Relaxed structures from a DFT study of the gas-phase ligand exchange MoO2I2 + Zn(C2H5)2 → MoO2(C2H5)I + Zn(C2H5)I

They can include metastable forms and fragments. Learned potentials proposed many of the starting structures.

A free molecule (2 C, 5 H, 1 I, 1 Mo and 2 O atoms, singlet), relaxed in ωB97X-D3(BJ):
11
pbc="F F F"
Mo 0.743 -1.125 -0.788
C -0.204 -0.149 0.795
H -1.121 -0.739 0.984
H 0.425 -0.229 1.697
C -0.511 1.305 0.428
H -1.104 1.38 -0.499
H 0.414 1.882 0.281
H -1.093 1.798 1.225
I -0.849 -1.273 -2.82
O 1.187 -2.622 -0.209
O 2.113 -0.229 -1.093

The products' complex (4 C, 10 H, 2 I, 1 Mo, 2 O and 1 Zn atoms, singlet), relaxed in ωB97X-D3(BJ):
20
pbc="F F F"
Mo 0.462 -0.533 0.657
I 1.434 2.824 -1.457
I -0.348 -2.682 1.818
O -0.749 0.606 0.456
O 1.152 -0.823 -0.837
Zn -0.227 1.106 -2.019
C 1.915 0.396 1.806
H 2.395 1.167 1.182
H 2.661 -0.399 2
C 1.305 0.967 3.087
H 0.623 1.8 2.859
H 0.74 0.209 3.654
H 2.094 1.349 3.754
C -1.597 -0.043 -2.811
H -1.25 -0.329 -3.819
H -2.498 0.576 -2.967
C -1.955 -1.296 -2.001
H -1.083 -1.957 -1.863
H -2.735 -1.898 -2.498
H -2.339 -1.041 -1
